Relaxed structures: Pbcm CaNb2O4(010) on P63/mmc WSe2(0001)

2 cells of CaNb2O4(010) on 6 of WSe2(0001), with [001] along [1-100]; the film is strained by −2.0% and −2.0% in the plane and +0.7% along its normal. The learned potential PET-MAD placed the film on the substrate, for up to three pairs of terminations. DFT then relaxed up to 6 Å on each side of the interface, with the rest of the substrate held and the rest of the film rigid, and the same atoms of each slab alone.

The interface (16 Ca, 32 Nb, 64 O, 48 Se and 24 W atoms), relaxed in r2SCAN+rVV10:
184
Lattice="0 5.7146 0 -9.8979 0 0 0 0 64" pbc="T T F"
Se -8.242 0.946 7.569
Se -4.942 0.946 7.569
Se -1.643 0.946 7.569
Se -9.892 3.803 7.569
Se -6.592 3.803 7.569
Se -3.293 3.803 7.569
W -9.894 1.898 9.232
W -6.595 1.898 9.232
W -3.296 1.898 9.232
W -8.245 4.755 9.232
W -4.945 4.755 9.232
W -1.646 4.755 9.232
Se -8.245 0.945 10.893
Se -4.945 0.945 10.893
Se -1.646 0.945 10.893
Se -9.894 3.803 10.893
Se -6.595 3.803 10.893
Se -3.296 3.803 10.893
Se -6.599 1.905 14.209
Se -3.299 1.905 14.209
Se 0 1.905 14.209
Se -8.248 4.762 14.209
Se -4.949 4.762 14.209
Se -1.65 4.762 14.209
W -8.248 0.952 15.875
W -4.949 0.952 15.875
W -1.65 0.952 15.875
W -6.599 3.81 15.875
W -3.299 3.81 15.875
W 0 3.81 15.875
Se -6.599 1.905 17.541
Se -3.299 1.905 17.541
Se 0 1.905 17.541
Se -8.248 4.762 17.541
Se -4.949 4.762 17.541
Se -1.65 4.762 17.541
Se -8.248 0.952 20.75
Se -4.949 0.952 20.75
Se -1.65 0.952 20.75
Se -6.599 3.81 20.75
Se -3.299 3.81 20.75
Se 0 3.81 20.75
W -6.599 1.905 22.417
W -3.299 1.905 22.417
W 0 1.905 22.417
W -8.248 4.762 22.417
W -4.949 4.762 22.417
W -1.65 4.762 22.417
Se -8.248 0.952 24.083
Se -4.949 0.952 24.083
Se -1.65 0.952 24.083
Se -6.599 3.81 24.083
Se -3.299 3.81 24.083
Se 0 3.81 24.083
Se -8.243 2.855 27.248
Se -4.959 2.855 27.244
Se -6.6 0.005 27.341
Se -3.3 5.697 27.314
Se -0.004 5.697 27.313
Se -1.653 2.813 27.351
W -9.808 1.893 28.976
W -3.397 1.896 28.977
W -6.598 2.001 28.967
W -8.281 4.695 28.968
W -4.921 4.691 28.968
W -1.651 4.751 28.981
Se -6.599 0.027 30.562
Se -1.652 2.787 30.593
Se -9.884 5.693 30.65
Se -3.319 5.694 30.648
Se -8.235 2.861 30.707
Se -4.968 2.862 30.713
Ca -6.629 4.282 33.101
Ca -1.675 4.393 33.076
O -7.439 0.032 34.565
O -2.494 0.053 34.568
O -4.992 1.479 34.632
O -0.039 1.475 34.63
O -7.443 2.899 34.578
O -2.488 2.927 34.556
O -4.994 4.332 34.564
O -0.044 4.337 34.559
Nb -3.342 1.483 35.846
Nb -8.287 4.331 35.845
Nb -3.336 4.338 35.841
Nb -5.793 0.054 35.877
Nb -0.844 0.057 35.879
Nb -8.292 1.472 35.852
Nb -5.792 2.897 35.885
Nb -0.844 2.9 35.871
O -7.468 0.033 37.209
O -2.519 0.041 37.206
O -4.966 1.476 37.179
O -0.021 1.478 37.176
O -7.47 2.914 37.212
O -2.517 2.921 37.204
O -4.968 4.336 37.152
O -0.023 4.333 37.151
Ca -6.547 1.476 38.801
Ca -1.598 1.476 38.801
Ca -8.451 4.335 38.877
Ca -3.502 4.335 38.877
O -7.53 0.072 40.482
O -2.581 0.072 40.482
O -5.059 1.477 40.544
O -0.11 1.477 40.544
O -7.53 2.882 40.482
O -2.581 2.882 40.482
O -5.067 4.334 40.508
O -0.118 4.334 40.508
Nb -9.19 0.048 41.83
Nb -4.241 0.048 41.83
Nb -9.191 2.905 41.83
Nb -4.242 2.905 41.83
Nb -6.699 4.334 41.793
Nb -1.75 4.334 41.793
Nb -6.699 1.477 41.866
Nb -1.75 1.477 41.866
O -5.062 4.334 43.113
O -0.113 4.334 43.113
O -7.529 0.024 43.176
O -2.58 0.024 43.176
O -5.067 1.477 43.15
O -0.118 1.477 43.15
O -7.529 2.929 43.175
O -2.58 2.929 43.175
Ca -8.449 1.477 44.782
Ca -3.5 1.477 44.782
Ca -6.545 4.332 44.858
Ca -1.596 4.332 44.858
O -7.466 0.071 46.465
O -2.517 0.071 46.465
O -4.987 1.476 46.528
O -0.038 1.476 46.528
O -7.466 2.882 46.466
O -2.517 2.882 46.466
O -4.98 4.334 46.491
O -0.031 4.334 46.491
Nb -5.805 0.048 47.811
Nb -0.856 0.048 47.811
Nb -8.296 1.476 47.848
Nb -3.347 1.476 47.848
Nb -5.805 2.905 47.811
Nb -0.856 2.905 47.811
Nb -8.297 4.333 47.773
Nb -3.348 4.333 47.773
O -4.981 1.477 49.131
O -0.032 1.477 49.131
O -4.985 4.333 49.094
O -0.036 4.333 49.094
O -7.468 0.025 49.156
O -2.518 0.025 49.156
O -7.467 2.929 49.157
O -2.518 2.929 49.157
Ca -6.547 1.476 50.764
Ca -1.598 1.476 50.764
Ca -8.451 4.335 50.84
Ca -3.502 4.335 50.84
O -7.513 0.054 52.441
O -2.564 0.054 52.441
O -7.513 2.899 52.44
O -2.564 2.899 52.44
O -5.053 1.475 52.478
O -0.104 1.475 52.478
O -5.085 4.332 52.469
O -0.136 4.332 52.469
Nb -9.19 0.038 53.77
Nb -4.241 0.038 53.77
Nb -6.698 1.474 53.8
Nb -1.749 1.474 53.8
Nb -9.19 2.909 53.768
Nb -4.241 2.909 53.768
Nb -6.687 4.331 53.798
Nb -1.738 4.331 53.798
O -5.04 4.33 55.032
O -0.091 4.33 55.032
O -7.533 0.036 55.097
O -2.584 0.036 55.097
O -5.07 1.474 55.111
O -0.121 1.474 55.111
O -7.533 2.912 55.095
O -2.584 2.912 55.095
Ca -8.349 1.475 56.498
Ca -3.4 1.475 56.498

The strained slab of Pbcm CaNb2O4(010) alone (16 Ca, 32 Nb and 64 O atoms), relaxed in r2SCAN+rVV10:
112
Lattice="0 5.7146 0 -9.8979 0 0 0 0 38.4" pbc="T T F"
Ca -6.631 4.333 7.538
Ca -1.688 4.333 7.538
O -4.989 4.333 8.943
O -0.041 4.333 8.943
O -7.442 0.041 8.952
O -2.493 0.041 8.953
O -4.989 1.476 9.021
O -0.041 1.476 9.021
O -7.441 2.91 8.952
O -2.493 2.91 8.953
Nb -8.286 4.333 10.248
Nb -3.337 4.333 10.248
Nb -5.793 0.055 10.28
Nb -0.844 0.055 10.28
Nb -8.291 1.476 10.251
Nb -3.342 1.476 10.252
Nb -5.793 2.896 10.28
Nb -0.844 2.896 10.28
O -7.468 0.036 11.612
O -2.518 0.036 11.613
O -4.967 1.476 11.584
O -0.017 1.476 11.583
O -7.468 2.915 11.612
O -2.518 2.915 11.613
O -4.97 4.333 11.56
O -0.021 4.333 11.56
Ca -6.543 1.475 13.211
Ca -1.594 1.475 13.211
Ca -8.447 4.334 13.286
Ca -3.498 4.334 13.286
O -7.526 0.071 14.891
O -2.577 0.071 14.891
O -7.526 2.881 14.891
O -2.577 2.881 14.891
O -5.063 4.333 14.917
O -0.114 4.333 14.917
O -5.055 1.476 14.953
O -0.106 1.476 14.953
Nb -9.186 0.047 16.239
Nb -4.237 0.047 16.239
Nb -9.187 2.904 16.239
Nb -4.238 2.904 16.239
Nb -6.695 4.333 16.202
Nb -1.746 4.333 16.202
Nb -6.695 1.476 16.275
Nb -1.746 1.476 16.275
O -5.058 4.333 17.522
O -0.109 4.333 17.522
O -7.525 0.023 17.585
O -2.576 0.023 17.585
O -5.063 1.476 17.559
O -0.114 1.476 17.559
O -7.525 2.928 17.585
O -2.576 2.928 17.585
Ca -8.445 1.476 19.191
Ca -3.496 1.476 19.191
Ca -6.541 4.332 19.267
Ca -1.592 4.332 19.267
O -7.462 0.07 20.874
O -2.513 0.07 20.874
O -4.983 1.475 20.937
O -0.034 1.475 20.937
O -7.462 2.881 20.875
O -2.513 2.881 20.875
O -4.976 4.333 20.9
O -0.027 4.333 20.9
Nb -5.801 0.047 22.22
Nb -0.852 0.047 22.22
Nb -5.801 2.904 22.22
Nb -0.852 2.904 22.22
Nb -8.293 4.332 22.182
Nb -3.344 4.332 22.182
Nb -8.292 1.475 22.257
Nb -3.343 1.475 22.257
O -4.977 1.476 23.54
O -0.028 1.476 23.54
O -4.981 4.332 23.503
O -0.032 4.332 23.503
O -7.463 0.024 23.566
O -2.514 0.024 23.566
O -7.463 2.929 23.566
O -2.514 2.929 23.566
Ca -6.543 1.475 25.173
Ca -1.594 1.475 25.173
Ca -8.447 4.334 25.249
Ca -3.498 4.334 25.249
O -7.509 0.053 26.85
O -2.56 0.053 26.85
O -7.509 2.898 26.849
O -2.56 2.898 26.849
O -5.049 1.474 26.887
O -0.1 1.474 26.887
O -5.081 4.331 26.878
O -0.132 4.331 26.878
Nb -9.186 0.037 28.179
Nb -4.237 0.037 28.179
Nb -6.694 1.473 28.209
Nb -1.745 1.473 28.209
Nb -9.186 2.908 28.177
Nb -4.237 2.908 28.177
Nb -6.683 4.33 28.207
Nb -1.734 4.33 28.207
O -5.036 4.329 29.441
O -0.087 4.329 29.441
O -7.529 0.035 29.506
O -2.58 0.035 29.506
O -5.066 1.473 29.52
O -0.117 1.473 29.52
O -7.529 2.911 29.504
O -2.58 2.911 29.504
Ca -8.345 1.474 30.908
Ca -3.396 1.474 30.908

The interface (16 Ca, 32 Nb, 64 O, 48 Se and 24 W atoms), relaxed in r2SCAN+rVV10:
184
Lattice="0 5.7146 0 -9.8979 0 0 0 0 64" pbc="T T F"
Se -8.242 0.946 7.463
Se -4.942 0.946 7.463
Se -1.643 0.946 7.463
Se -9.892 3.803 7.463
Se -6.592 3.803 7.463
Se -3.293 3.803 7.463
W -9.894 1.898 9.127
W -6.595 1.898 9.127
W -3.296 1.898 9.127
W -8.245 4.755 9.127
W -4.945 4.755 9.127
W -1.646 4.755 9.127
Se -8.245 0.945 10.787
Se -4.945 0.945 10.787
Se -1.646 0.945 10.787
Se -9.894 3.803 10.787
Se -6.595 3.803 10.787
Se -3.296 3.803 10.787
Se -6.599 1.905 14.104
Se -3.299 1.905 14.104
Se 0 1.905 14.104
Se -8.248 4.762 14.104
Se -4.949 4.762 14.104
Se -1.65 4.762 14.104
W -8.248 0.952 15.77
W -4.949 0.952 15.77
W -1.65 0.952 15.77
W -6.599 3.81 15.77
W -3.299 3.81 15.77
W 0 3.81 15.77
Se -6.599 1.905 17.436
Se -3.299 1.905 17.436
Se 0 1.905 17.436
Se -8.248 4.762 17.436
Se -4.949 4.762 17.436
Se -1.65 4.762 17.436
Se -8.248 0.952 20.645
Se -4.949 0.952 20.645
Se -1.65 0.952 20.645
Se -6.599 3.81 20.645
Se -3.299 3.81 20.645
Se 0 3.81 20.645
W -6.599 1.905 22.311
W -3.299 1.905 22.311
W 0 1.905 22.311
W -8.248 4.762 22.311
W -4.949 4.762 22.311
W -1.65 4.762 22.311
Se -8.248 0.952 23.978
Se -4.949 0.952 23.978
Se -1.65 0.952 23.978
Se -6.599 3.81 23.978
Se -3.299 3.81 23.978
Se 0 3.81 23.978
Se -6.614 0.008 27.153
Se -9.892 5.709 27.219
Se -1.66 2.836 27.252
Se -8.245 2.866 27.285
Se -4.951 2.853 27.271
Se -3.315 5.669 27.294
W -6.582 1.81 28.912
W -3.291 1.89 28.925
W -0.035 1.862 28.915
W -1.585 4.731 28.923
W -5.085 4.793 28.921
W -8.206 4.862 28.912
Se -8.24 2.887 30.509
Se -3.316 5.646 30.54
Se -4.971 2.849 30.577
Se -1.644 2.833 30.602
Se -9.885 5.712 30.624
Se -6.624 0.02 30.695
Ca -8.405 1.426 33.038
Ca -3.457 1.566 33.014
O -7.581 0.111 34.594
O -2.64 0.134 34.573
O -5.056 1.498 34.583
O -0.107 1.495 34.589
O -7.59 2.86 34.582
O -2.631 2.882 34.583
O -5.096 4.353 34.591
O -0.145 4.355 34.593
Nb -5.904 0.055 35.848
Nb -0.96 0.057 35.844
Nb -5.908 2.936 35.844
Nb -0.957 2.939 35.847
Nb -8.395 4.348 35.818
Nb -3.446 4.36 35.812
Nb -3.455 1.5 35.948
Nb -8.404 1.493 35.957
O -5.071 4.354 37.13
O -0.125 4.354 37.132
O -7.563 0.029 37.226
O -2.617 0.037 37.22
O -5.118 1.498 37.175
O -0.173 1.496 37.178
O -7.564 2.957 37.225
O -2.615 2.964 37.221
Ca -6.658 1.496 38.805
Ca -1.709 1.496 38.805
Ca -8.563 4.355 38.88
Ca -3.614 4.355 38.88
O -7.641 0.092 40.486
O -2.692 0.092 40.486
O -5.17 1.497 40.547
O -0.221 1.497 40.547
O -7.641 2.902 40.485
O -2.692 2.902 40.485
O -5.179 4.354 40.511
O -0.23 4.354 40.511
Nb -9.302 0.068 41.833
Nb -4.353 0.068 41.833
Nb -9.302 2.925 41.833
Nb -4.353 2.925 41.833
Nb -6.81 4.354 41.796
Nb -1.861 4.354 41.796
Nb -6.811 1.497 41.869
Nb -1.862 1.497 41.869
O -5.173 4.354 43.116
O -0.224 4.354 43.116
O -7.64 0.044 43.179
O -2.691 0.044 43.179
O -5.178 1.497 43.154
O -0.229 1.497 43.154
O -7.641 2.949 43.179
O -2.692 2.949 43.179
Ca -8.56 1.497 44.785
Ca -3.611 1.497 44.785
Ca -6.656 4.353 44.861
Ca -1.707 4.353 44.861
O -7.577 0.091 46.468
O -2.628 0.091 46.468
O -5.098 1.496 46.531
O -0.149 1.496 46.531
O -7.577 2.902 46.469
O -2.628 2.902 46.469
O -5.092 4.354 46.494
O -0.143 4.354 46.494
Nb -5.917 0.068 47.814
Nb -0.968 0.068 47.814
Nb -5.916 2.925 47.815
Nb -0.967 2.925 47.815
Nb -8.408 4.353 47.776
Nb -3.459 4.353 47.776
Nb -8.408 1.496 47.851
Nb -3.459 1.496 47.851
O -5.092 1.497 49.134
O -0.143 1.497 49.134
O -5.096 4.354 49.098
O -0.147 4.354 49.098
O -7.579 0.045 49.16
O -2.63 0.045 49.16
O -7.578 2.95 49.16
O -2.629 2.95 49.16
Ca -6.658 1.496 50.767
Ca -1.709 1.496 50.767
Ca -8.563 4.355 50.843
Ca -3.614 4.355 50.843
O -7.655 0.107 52.432
O -2.706 0.107 52.432
O -7.657 2.888 52.432
O -2.708 2.888 52.432
O -5.186 1.497 52.526
O -0.237 1.497 52.526
O -5.15 4.352 52.471
O -0.201 4.352 52.471
Nb -6.813 4.352 53.699
Nb -1.864 4.352 53.699
Nb -9.308 0.076 53.812
Nb -4.359 0.076 53.812
Nb -6.816 1.495 53.84
Nb -1.867 1.495 53.84
Nb -9.308 2.912 53.813
Nb -4.359 2.912 53.813
O -7.625 0.017 55.07
O -2.676 0.017 55.07
O -5.184 1.494 55.08
O -0.235 1.494 55.08
O -7.626 2.972 55.073
O -2.677 2.972 55.073
O -5.21 4.352 55.082
O -0.261 4.352 55.082
Ca -6.84 4.36 56.648
Ca -1.891 4.36 56.648

The strained slab of Pbcm CaNb2O4(010) alone (16 Ca, 32 Nb and 64 O atoms), relaxed in r2SCAN+rVV10:
112
Lattice="0 5.7146 0 -9.8979 0 0 0 0 38.4" pbc="T T F"
Ca -8.388 1.5 7.461
Ca -3.441 1.501 7.461
O -7.588 0.126 8.96
O -2.641 0.126 8.956
O -5.057 1.5 8.959
O -0.105 1.5 8.952
O -7.588 2.875 8.96
O -2.641 2.875 8.957
O -5.096 4.357 8.972
O -0.145 4.358 8.969
Nb -5.91 0.06 10.238
Nb -0.961 0.06 10.233
Nb -5.91 2.94 10.238
Nb -0.961 2.94 10.234
Nb -8.4 4.358 10.207
Nb -3.451 4.358 10.206
Nb -8.405 1.5 10.346
Nb -3.456 1.5 10.345
O -5.075 4.358 11.527
O -0.127 4.358 11.524
O -7.568 0.036 11.616
O -2.617 0.036 11.613
O -5.12 1.5 11.574
O -0.173 1.5 11.57
O -7.568 2.965 11.616
O -2.617 2.964 11.613
Ca -6.66 1.499 13.201
Ca -1.711 1.499 13.201
Ca -8.564 4.358 13.277
Ca -3.615 4.358 13.277
O -7.643 0.095 14.882
O -2.694 0.095 14.882
O -5.172 1.5 14.944
O -0.223 1.5 14.944
O -7.643 2.905 14.881
O -2.694 2.905 14.881
O -5.18 4.357 14.907
O -0.231 4.357 14.907
Nb -9.303 0.071 16.229
Nb -4.354 0.071 16.229
Nb -9.303 2.928 16.229
Nb -4.355 2.928 16.229
Nb -6.812 4.357 16.193
Nb -1.863 4.357 16.193
Nb -6.812 1.5 16.265
Nb -1.863 1.5 16.265
O -5.179 1.5 17.55
O -0.231 1.5 17.55
O -5.175 4.358 17.513
O -0.226 4.358 17.513
O -7.642 0.047 17.575
O -2.693 0.047 17.575
O -7.642 2.952 17.575
O -2.693 2.952 17.575
Ca -8.562 1.5 19.181
Ca -3.613 1.5 19.181
Ca -6.657 4.356 19.257
Ca -1.708 4.356 19.257
O -7.579 0.094 20.864
O -2.63 0.094 20.864
O -5.1 1.499 20.927
O -0.151 1.499 20.927
O -7.579 2.905 20.865
O -2.63 2.905 20.865
O -5.093 4.357 20.891
O -0.144 4.357 20.891
Nb -5.918 0.071 22.21
Nb -0.969 0.071 22.21
Nb -8.409 1.499 22.247
Nb -3.46 1.499 22.247
Nb -5.918 2.929 22.211
Nb -0.969 2.929 22.211
Nb -8.41 4.356 22.173
Nb -3.461 4.356 22.173
O -5.094 1.5 23.53
O -0.145 1.5 23.53
O -5.098 4.357 23.494
O -0.149 4.357 23.494
O -7.58 0.048 23.556
O -2.631 0.048 23.556
O -7.579 2.953 23.556
O -2.63 2.953 23.556
Ca -6.66 1.499 25.163
Ca -1.711 1.499 25.163
Ca -8.564 4.358 25.239
Ca -3.615 4.358 25.239
O -7.657 0.11 26.829
O -2.708 0.11 26.829
O -7.658 2.891 26.829
O -2.709 2.891 26.829
O -5.188 1.5 26.922
O -0.238 1.5 26.922
O -5.151 4.355 26.867
O -0.202 4.355 26.867
Nb -6.814 4.355 28.095
Nb -1.865 4.355 28.095
Nb -9.309 0.079 28.208
Nb -4.36 0.079 28.208
Nb -6.818 1.498 28.236
Nb -1.869 1.498 28.236
Nb -9.309 2.915 28.209
Nb -4.36 2.915 28.209
O -7.627 0.02 29.466
O -2.678 0.02 29.466
O -5.185 1.497 29.477
O -0.236 1.497 29.477
O -7.627 2.975 29.469
O -2.678 2.975 29.469
O -5.212 4.355 29.478
O -0.263 4.355 29.478
Ca -6.841 4.363 31.044
Ca -1.892 4.363 31.044
